Relaxed structures from a DFT study of these cases:
- a 2-atom Ru cluster on monolayer MoSe2
- a single Ru adatom on monolayer MoSe2
- a 3-atom Ru cluster on monolayer MoSe2
- a 4-atom Ru cluster on monolayer MoSe2
- a 5-atom Ru cluster on monolayer MoSe2
- a 6-atom Ru cluster on monolayer MoSe2

They can include metastable forms and reference structures, such as a clean host or a free molecule. Learned potentials proposed many of the starting structures, and made any amorphous part.

A slab (Mo16Ru5Se32, net moment 2 μB), relaxed in PBEsol:
53
Lattice="13.0708 0 0 6.5354 11.3196 0 0 0 21.5617" pbc="T T F"
Se 3.231 3.8 1.923
Se 6.594 3.798 1.901
Se 4.924 6.623 1.904
Se 8.2 6.599 1.939
Se 11.454 6.57 1.949
Se 14.672 6.626 1.913
Se 6.543 9.426 1.92
Se 9.813 9.397 1.925
Se 16.334 9.461 1.936
Se 8.139 0.928 1.997
Se 11.394 0.949 1.966
Se 1.598 0.957 1.979
Se 4.893 0.964 1.976
Se 9.826 3.748 1.981
Se 13.1 3.746 2.015
Se 13.063 9.451 1.967
Mo 1.688 2.826 3.65
Mo 8.16 2.835 3.635
Mo 4.929 2.95 3.556
Mo 9.819 5.649 3.623
Mo 6.552 5.665 3.587
Mo 13.101 5.671 3.63
Mo 16.325 5.72 3.553
Mo 8.171 8.482 3.598
Mo 11.438 8.455 3.613
Mo 14.725 8.495 3.596
Mo 17.973 8.497 3.583
Mo 9.761 11.274 3.592
Mo 13.052 11.311 3.649
Mo 16.316 11.308 3.647
Mo 19.549 11.283 3.606
Mo 11.444 2.797 3.66
Se 4.742 1.112 5.187
Se 4.908 6.625 5.233
Se 1.572 0.715 5.336
Se 11.423 0.914 5.313
Se 6.545 3.807 5.279
Se 9.802 3.771 5.298
Se 13.109 3.772 5.335
Se 3.4 3.944 5.306
Se 8.169 6.602 5.267
Se 11.445 6.579 5.292
Se 14.733 6.621 5.273
Se 13.081 9.338 5.322
Se 6.517 9.393 5.273
Se 9.842 9.401 5.286
Se 16.345 9.413 5.281
Se 8.137 0.952 5.365
Ru 1.894 2.636 6.539
Ru 12.668 11.302 6.607
Ru 3.953 1.654 7.399
Ru 10.548 10.531 7.37
Ru 1.987 0.224 7.686

A slab (Mo16Ru5Se32, net moment 2 μB), relaxed in rev-vdW-DF2:
53
Lattice="13.2148 0 0 6.6074 11.4444 0 0 0 21.7994" pbc="T T F"
Se 6.666 3.839 1.933
Se 4.975 6.694 1.932
Se 14.836 6.697 1.942
Se 6.616 9.53 1.95
Se 8.228 0.942 2.028
Se 1.618 0.963 2.012
Se 4.945 0.974 2.008
Se 11.523 0.958 1.995
Se 3.269 3.845 1.954
Se 9.932 3.789 2.013
Se 13.245 3.787 2.046
Se 11.581 6.643 1.981
Se 8.291 6.674 1.97
Se 9.918 9.502 1.96
Se 13.204 9.556 1.998
Se 16.513 9.565 1.963
Mo 4.983 2.982 3.597
Mo 6.624 5.729 3.625
Mo 16.505 5.786 3.594
Mo 8.257 8.575 3.64
Mo 14.886 8.588 3.632
Mo 18.169 8.59 3.617
Mo 9.87 11.399 3.637
Mo 19.764 11.405 3.647
Mo 11.57 2.828 3.698
Mo 1.709 2.855 3.69
Mo 8.25 2.867 3.678
Mo 9.927 5.711 3.663
Mo 13.244 5.733 3.671
Mo 11.565 8.548 3.655
Mo 13.197 11.437 3.69
Mo 16.497 11.433 3.683
Se 4.801 1.122 5.24
Se 9.913 3.812 5.349
Se 6.618 3.853 5.328
Se 3.433 3.987 5.35
Se 4.965 6.701 5.281
Se 8.26 6.672 5.317
Se 11.572 6.651 5.342
Se 14.893 6.697 5.321
Se 6.582 9.494 5.321
Se 9.949 9.503 5.336
Se 16.524 9.518 5.325
Se 1.59 0.723 5.39
Se 11.545 0.925 5.362
Se 8.228 0.958 5.413
Se 13.256 3.808 5.384
Se 13.226 9.445 5.37
Ru 1.933 2.652 6.61
Ru 12.789 11.416 6.692
Ru 3.996 1.668 7.489
Ru 10.664 10.648 7.454
Ru 2.014 0.234 7.782

A slab (Mo16Ru5Se32, net moment 6 μB), relaxed in PBEsol:
53
Lattice="13.0708 0 0 6.5354 11.3196 0 0 0 21.5617" pbc="T T F"
Se 11.44 0.945 1.947
Se 6.529 3.708 1.902
Se 9.82 3.753 1.94
Se 4.842 6.631 1.902
Se 8.18 6.609 1.942
Se 6.526 9.458 1.94
Se 4.896 0.936 1.966
Se 8.169 0.927 1.952
Se 1.649 0.956 1.96
Se 3.272 3.776 1.969
Se 13.09 3.78 1.96
Se 11.464 6.613 1.965
Se 14.696 6.602 1.966
Se 13.068 9.431 1.969
Se 16.324 9.441 1.952
Se 9.825 9.451 1.965
Mo 6.449 5.61 3.508
Mo 3.262 0.009 3.64
Mo 6.533 0 3.629
Mo 9.808 0.003 3.621
Mo 13.079 0.02 3.612
Mo 1.639 2.833 3.634
Mo 4.913 2.82 3.625
Mo 8.17 2.823 3.605
Mo 11.458 2.827 3.612
Mo 9.86 5.617 3.586
Mo 13.076 5.65 3.64
Mo 16.335 5.675 3.625
Mo 11.44 8.491 3.646
Mo 14.704 8.487 3.629
Mo 17.967 8.494 3.605
Mo 8.161 8.56 3.586
Se 8.079 6.551 5.027
Se 4.905 0.95 5.299
Se 8.171 0.943 5.283
Se 11.444 0.948 5.282
Se 1.63 0.95 5.298
Se 9.812 3.681 5.344
Se 3.276 3.778 5.287
Se 6.56 3.79 5.296
Se 13.075 3.766 5.298
Se 4.928 6.616 5.296
Se 11.463 6.613 5.344
Se 14.712 6.603 5.299
Se 13.087 9.443 5.296
Se 16.339 9.434 5.283
Se 6.46 9.487 5.344
Se 9.825 9.451 5.344
Ru 9.52 5.736 6.61
Ru 8.093 8.206 6.61
Ru 7.31 4.795 7.435
Ru 6.174 6.763 7.435
Ru 8.38 6.725 8.568

A slab (Mo16Ru5Se32, net moment 6 μB), relaxed in rev-vdW-DF2:
53
Lattice="13.2148 0 0 6.6074 11.4444 0 0 0 21.7994" pbc="T T F"
Se 6.601 3.752 1.935
Se 4.898 6.702 1.935
Se 4.951 0.946 1.997
Se 8.259 0.938 1.986
Se 1.667 0.967 1.991
Se 11.565 0.955 1.978
Se 3.308 3.817 1.999
Se 9.928 3.792 1.97
Se 13.234 3.821 1.991
Se 8.267 6.68 1.967
Se 11.591 6.685 1.994
Se 14.858 6.676 1.997
Se 13.213 9.536 2.001
Se 16.504 9.545 1.986
Se 6.596 9.563 1.97
Se 9.933 9.556 1.994
Mo 6.521 5.672 3.549
Mo 8.26 2.854 3.646
Mo 9.97 5.679 3.621
Mo 18.165 8.587 3.646
Mo 8.251 8.656 3.621
Mo 3.299 0.01 3.679
Mo 6.604 0 3.671
Mo 9.916 0.003 3.664
Mo 13.222 0.021 3.652
Mo 4.966 2.849 3.664
Mo 1.658 2.865 3.674
Mo 11.585 2.857 3.652
Mo 13.221 5.713 3.679
Mo 16.514 5.737 3.664
Mo 11.565 8.584 3.684
Mo 14.865 8.581 3.671
Se 8.178 6.629 5.069
Se 1.649 0.961 5.347
Se 8.26 0.953 5.334
Se 11.57 0.958 5.333
Se 3.313 3.82 5.337
Se 6.63 3.83 5.345
Se 13.219 3.808 5.347
Se 4.981 6.688 5.345
Se 13.228 9.545 5.347
Se 16.519 9.538 5.334
Se 4.959 0.96 5.35
Se 9.921 3.727 5.391
Se 11.585 6.685 5.39
Se 14.873 6.676 5.35
Se 6.536 9.59 5.391
Se 9.93 9.552 5.391
Ru 9.608 5.8 6.687
Ru 8.175 8.283 6.686
Ru 7.388 4.851 7.524
Ru 6.243 6.834 7.524
Ru 8.471 6.798 8.662

A slab (Mo16Ru6Se32, net moment 2 μB), relaxed in r2SCAN+rVV10:
54
Lattice="13.2152 0 0 6.6076 11.4447 0 0 0 21.8" pbc="T T F"
Se 6.583 9.552 1.932
Se 8.273 0.947 2.03
Se 1.672 0.991 1.971
Se 4.982 0.961 2
Se 11.544 0.982 2.005
Se 3.299 3.817 2.003
Se 6.614 3.788 1.999
Se 9.918 3.819 2.027
Se 13.199 3.834 2.02
Se 4.934 6.638 1.969
Se 8.267 6.617 1.958
Se 11.552 6.683 2.037
Se 14.843 6.682 2.02
Se 13.215 9.531 2.03
Se 16.483 9.541 2.001
Se 9.967 9.564 1.958
Mo 8.303 8.559 3.524
Mo 3.313 0.019 3.633
Mo 13.234 0.059 3.596
Mo 6.597 5.704 3.632
Mo 18.126 8.537 3.592
Mo 4.957 2.86 3.665
Mo 8.267 2.86 3.678
Mo 11.565 2.874 3.688
Mo 14.858 2.876 3.658
Mo 9.899 5.718 3.688
Mo 13.203 5.729 3.689
Mo 16.502 5.721 3.658
Mo 11.558 8.594 3.689
Mo 14.86 8.575 3.688
Mo 13.22 11.44 3.68
Mo 16.537 11.431 3.682
Se 6.647 9.511 5.051
Se 4.954 0.952 5.32
Se 8.267 0.951 5.331
Se 3.3 3.817 5.319
Se 6.609 3.817 5.319
Se 9.906 3.817 5.349
Se 13.22 3.82 5.339
Se 8.218 6.718 5.324
Se 11.549 6.683 5.347
Se 14.866 6.669 5.34
Se 13.21 9.54 5.347
Se 9.854 9.555 5.323
Se 11.589 0.943 5.353
Se 1.712 0.99 5.361
Se 4.957 6.607 5.355
Se 16.544 9.518 5.354
Ru 5.403 8.695 6.879
Ru 6.74 11.001 6.872
Ru 7.435 7.661 7.516
Ru 8.648 9.755 7.513
Ru 18.823 10.12 8.763
Ru 7.442 9.058 9.424

A slab (Mo16Ru6Se32), relaxed in r2SCAN+rVV10:
54
Lattice="13.2152 0 0 6.6076 11.4447 0 0 0 21.8" pbc="T T F"
Se 9.916 9.533 1.94
Se 1.629 0.978 1.987
Se 4.981 0.977 1.976
Se 8.267 0.965 2.018
Se 11.551 0.963 2.02
Se 3.311 3.82 2.008
Se 6.61 3.814 2.024
Se 9.91 3.808 2.018
Se 13.211 3.812 2.003
Se 8.25 6.638 1.976
Se 4.955 6.662 2.006
Se 11.567 6.651 2.002
Se 14.881 6.674 2.006
Se 6.559 9.55 1.973
Se 13.236 9.548 2.008
Se 16.503 9.544 2.005
Mo 3.314 0.023 3.581
Mo 8.223 8.567 3.565
Mo 11.576 8.575 3.624
Mo 18.144 8.572 3.649
Mo 6.606 0.019 3.663
Mo 4.95 2.861 3.67
Mo 8.261 2.864 3.684
Mo 11.565 2.87 3.679
Mo 14.87 2.879 3.657
Mo 3.309 5.718 3.672
Mo 6.604 5.727 3.671
Mo 9.898 5.721 3.666
Mo 13.238 5.71 3.656
Mo 14.878 8.574 3.668
Mo 6.611 11.439 3.651
Mo 16.512 11.442 3.679
Se 9.905 9.522 5.187
Se 1.679 0.942 5.332
Se 4.928 0.922 5.323
Se 8.254 0.956 5.337
Se 11.573 0.951 5.323
Se 3.304 3.814 5.332
Se 6.599 3.82 5.331
Se 9.911 3.826 5.338
Se 13.227 3.817 5.33
Se 4.953 6.679 5.33
Se 8.281 6.735 5.335
Se 11.578 6.663 5.319
Se 14.879 6.668 5.331
Se 6.609 9.519 5.304
Se 16.52 9.53 5.332
Se 13.221 9.551 5.344
Ru 9.238 8.247 7.414
Ru 10.495 10.366 7.409
Ru 7.448 9.588 7.544
Ru 2.042 0.191 7.578
Ru 11.319 7.356 7.59
Ru 12.525 9.392 7.646

A slab (Mo16Ru6Se32, net moment 10 μB), relaxed in r2SCAN+rVV10:
54
Lattice="13.2152 0 0 6.6076 11.4447 0 0 0 21.8" pbc="T T F"
Se 1.652 0.949 1.998
Se 4.926 0.959 1.988
Se 8.259 0.954 2
Se 11.593 0.959 1.988
Se 3.302 3.816 2.002
Se 6.588 3.838 1.988
Se 9.931 3.838 1.988
Se 13.218 3.816 2.001
Se 4.96 6.678 1.999
Se 8.26 6.686 1.996
Se 11.56 6.678 1.998
Se 14.867 6.673 2.002
Se 6.616 9.532 1.997
Se 9.902 9.532 1.996
Se 13.205 9.509 1.988
Se 16.53 9.509 1.988
Mo 8.259 2.96 3.62
Mo 13.129 11.395 3.62
Mo 16.605 11.395 3.62
Mo 1.652 2.857 3.659
Mo 4.953 2.863 3.664
Mo 11.566 2.863 3.663
Mo 3.308 5.724 3.659
Mo 6.618 5.737 3.656
Mo 9.901 5.737 3.655
Mo 13.212 5.724 3.659
Mo 4.973 8.586 3.656
Mo 8.259 8.584 3.666
Mo 11.546 8.585 3.655
Mo 14.867 8.581 3.664
Mo 6.615 11.429 3.656
Mo 9.904 11.428 3.655
Se 8.259 0.954 5.009
Se 1.652 0.945 5.314
Se 3.292 3.821 5.314
Se 13.227 3.821 5.314
Se 4.963 6.68 5.314
Se 8.26 6.681 5.325
Se 11.556 6.68 5.314
Se 14.867 6.663 5.314
Se 6.612 9.535 5.326
Se 9.907 9.535 5.325
Se 4.897 0.979 5.387
Se 11.622 0.979 5.387
Se 6.557 3.853 5.387
Se 9.963 3.853 5.387
Se 13.207 9.473 5.387
Se 16.526 9.474 5.387
Ru 6.849 0.139 6.666
Ru 9.669 0.14 6.669
Ru 8.26 2.581 6.669
Ru 7.022 1.666 8.698
Ru 9.495 1.667 8.698
Ru 14.866 10.97 8.698

A slab (Mo16Ru6Se32), relaxed in PBEsol:
54
Lattice="13.0708 0 0 6.5354 11.3196 0 0 0 21.5617" pbc="T T F"
Se 1.617 0.963 1.937
Se 4.924 0.967 1.933
Se 13.067 3.771 1.95
Se 8.16 6.572 1.937
Se 6.493 9.439 1.927
Se 9.807 9.428 1.907
Se 8.175 0.955 1.968
Se 11.427 0.95 1.97
Se 3.278 3.779 1.957
Se 6.537 3.775 1.979
Se 9.799 3.77 1.97
Se 4.903 6.589 1.958
Se 11.434 6.58 1.957
Se 14.719 6.603 1.952
Se 13.085 9.445 1.966
Se 16.324 9.438 1.956
Mo 8.134 8.478 3.542
Mo 3.277 0.023 3.551
Mo 6.531 0.024 3.623
Mo 4.894 2.829 3.631
Mo 8.171 2.832 3.642
Mo 11.44 2.841 3.632
Mo 14.709 2.847 3.61
Mo 13.096 5.65 3.609
Mo 3.272 5.657 3.628
Mo 6.531 5.668 3.634
Mo 9.786 5.659 3.63
Mo 11.444 8.478 3.592
Mo 14.716 8.478 3.627
Mo 17.948 8.477 3.609
Mo 6.546 11.308 3.606
Mo 16.331 11.316 3.634
Se 9.796 9.423 5.171
Se 1.66 0.939 5.296
Se 4.871 0.91 5.3
Se 8.166 0.945 5.301
Se 11.449 0.939 5.28
Se 3.265 3.774 5.295
Se 6.526 3.778 5.296
Se 9.804 3.78 5.303
Se 13.085 3.776 5.287
Se 4.895 6.606 5.297
Se 11.453 6.573 5.285
Se 14.716 6.593 5.295
Se 8.188 6.663 5.315
Se 6.534 9.416 5.277
Se 16.34 9.426 5.293
Se 13.082 9.453 5.303
Ru 9.122 8.122 7.439
Ru 10.401 10.259 7.396
Ru 2.031 0.188 7.513
Ru 11.186 7.253 7.532
Ru 7.371 9.455 7.489
Ru 12.407 9.236 7.564

A slab (Mo16Ru6Se32), relaxed in rev-vdW-DF2:
54
Lattice="13.2148 0 0 6.6074 11.4444 0 0 0 21.7994" pbc="T T F"
Se 9.915 9.534 1.938
Se 1.634 0.972 1.972
Se 4.978 0.976 1.96
Se 8.266 0.964 1.999
Se 11.555 0.959 2.005
Se 3.309 3.821 1.985
Se 6.612 3.816 2.003
Se 9.91 3.81 2.001
Se 13.211 3.812 1.984
Se 8.251 6.646 1.964
Se 4.953 6.663 1.984
Se 11.562 6.654 1.988
Se 14.878 6.676 1.985
Se 6.566 9.543 1.96
Se 13.229 9.547 1.998
Se 16.502 9.542 1.988
Mo 3.315 0.026 3.594
Mo 8.226 8.57 3.582
Mo 11.57 8.572 3.633
Mo 18.144 8.568 3.647
Mo 6.604 0.024 3.662
Mo 4.949 2.864 3.663
Mo 8.262 2.864 3.68
Mo 11.567 2.871 3.676
Mo 14.871 2.879 3.652
Mo 3.307 5.718 3.666
Mo 6.601 5.729 3.666
Mo 9.895 5.72 3.668
Mo 13.239 5.711 3.652
Mo 14.877 8.572 3.668
Mo 6.618 11.432 3.652
Mo 16.512 11.439 3.677
Se 9.906 9.534 5.217
Se 4.932 0.935 5.339
Se 11.575 0.949 5.335
Se 3.304 3.816 5.342
Se 6.598 3.821 5.341
Se 13.229 3.817 5.341
Se 4.95 6.676 5.343
Se 11.573 6.65 5.336
Se 14.879 6.665 5.344
Se 6.607 9.513 5.325
Se 16.52 9.528 5.345
Se 1.682 0.945 5.352
Se 8.256 0.957 5.351
Se 9.91 3.821 5.353
Se 8.272 6.728 5.354
Se 13.222 9.557 5.358
Ru 9.194 8.188 7.541
Ru 10.468 10.342 7.504
Ru 2.02 0.163 7.61
Ru 11.277 7.324 7.623
Ru 12.493 9.335 7.65
Ru 7.429 9.53 7.583

A slab (Mo16Ru6Se32, net moment 4 μB), relaxed in PBEsol:
54
Lattice="13.0708 0 0 6.5354 11.3196 0 0 0 21.5617" pbc="T T F"
Se 1.634 0.936 1.942
Se 4.889 0.943 1.947
Se 11.45 0.943 1.947
Se 3.275 3.769 1.949
Se 6.529 3.784 1.947
Se 9.809 3.784 1.947
Se 13.064 3.769 1.949
Se 4.908 6.607 1.942
Se 8.169 6.612 1.934
Se 11.431 6.607 1.942
Se 14.705 6.611 1.949
Se 6.543 9.428 1.934
Se 9.796 9.429 1.934
Se 13.064 9.422 1.947
Se 16.345 9.422 1.947
Se 8.169 0.943 2.009
Mo 1.634 2.823 3.606
Mo 4.912 2.824 3.622
Mo 11.427 2.824 3.622
Mo 8.169 2.936 3.619
Mo 3.274 5.663 3.606
Mo 6.555 5.676 3.606
Mo 9.784 5.676 3.606
Mo 13.064 5.663 3.606
Mo 4.925 8.498 3.606
Mo 8.169 8.49 3.612
Mo 11.413 8.498 3.606
Mo 14.705 8.501 3.622
Mo 6.54 11.295 3.606
Mo 9.799 11.295 3.606
Mo 12.979 11.267 3.619
Mo 16.431 11.267 3.619
Se 8.169 0.943 5.035
Se 1.634 0.932 5.266
Se 3.254 3.781 5.266
Se 13.084 3.781 5.266
Se 4.912 6.609 5.266
Se 8.169 6.615 5.285
Se 11.427 6.609 5.266
Se 14.705 6.587 5.266
Se 6.545 9.427 5.285
Se 9.793 9.427 5.285
Se 4.815 0.969 5.362
Se 11.524 0.969 5.362
Se 6.47 3.836 5.362
Se 9.869 3.836 5.362
Se 13.05 9.345 5.362
Se 16.36 9.345 5.362
Ru 6.705 0.098 6.632
Ru 9.634 0.098 6.632
Ru 8.169 2.635 6.632
Ru 6.99 1.625 8.585
Ru 9.348 1.624 8.585
Ru 14.704 10.902 8.585

A slab (Mo16Ru6Se32, net moment 4 μB), relaxed in rev-vdW-DF2:
54
Lattice="13.2148 0 0 6.6074 11.4444 0 0 0 21.7994" pbc="T T F"
Se 1.652 0.946 1.974
Se 4.94 0.953 1.977
Se 8.259 0.954 2.03
Se 11.578 0.953 1.977
Se 3.309 3.812 1.981
Se 6.6 3.828 1.977
Se 9.918 3.828 1.977
Se 13.209 3.812 1.981
Se 4.962 6.68 1.974
Se 8.259 6.685 1.968
Se 11.556 6.68 1.974
Se 14.867 6.683 1.981
Se 6.615 9.532 1.968
Se 9.903 9.533 1.968
Se 13.207 9.524 1.977
Se 16.527 9.524 1.977
Mo 1.652 2.853 3.648
Mo 3.31 5.726 3.648
Mo 6.625 5.739 3.648
Mo 9.893 5.739 3.648
Mo 13.208 5.726 3.648
Mo 4.979 8.591 3.648
Mo 11.54 8.591 3.648
Mo 6.613 11.42 3.648
Mo 9.906 11.42 3.648
Mo 4.966 2.855 3.66
Mo 11.553 2.855 3.66
Mo 8.259 2.967 3.654
Mo 8.259 8.583 3.655
Mo 14.867 8.595 3.66
Mo 13.123 11.392 3.654
Mo 16.61 11.391 3.654
Se 8.259 0.954 5.079
Se 1.652 0.943 5.319
Se 3.292 3.822 5.316
Se 13.227 3.822 5.316
Se 4.965 6.681 5.318
Se 8.259 6.687 5.336
Se 11.554 6.681 5.318
Se 14.867 6.662 5.316
Se 6.617 9.531 5.336
Se 9.902 9.531 5.336
Se 4.874 0.979 5.409
Se 11.644 0.979 5.409
Se 6.545 3.873 5.409
Se 9.973 3.873 5.408
Se 13.196 9.454 5.409
Se 16.538 9.454 5.409
Ru 6.789 0.105 6.705
Ru 9.73 0.105 6.705
Ru 8.259 2.652 6.705
Ru 7.068 1.642 8.669
Ru 9.45 1.642 8.669
Ru 14.866 11.023 8.67
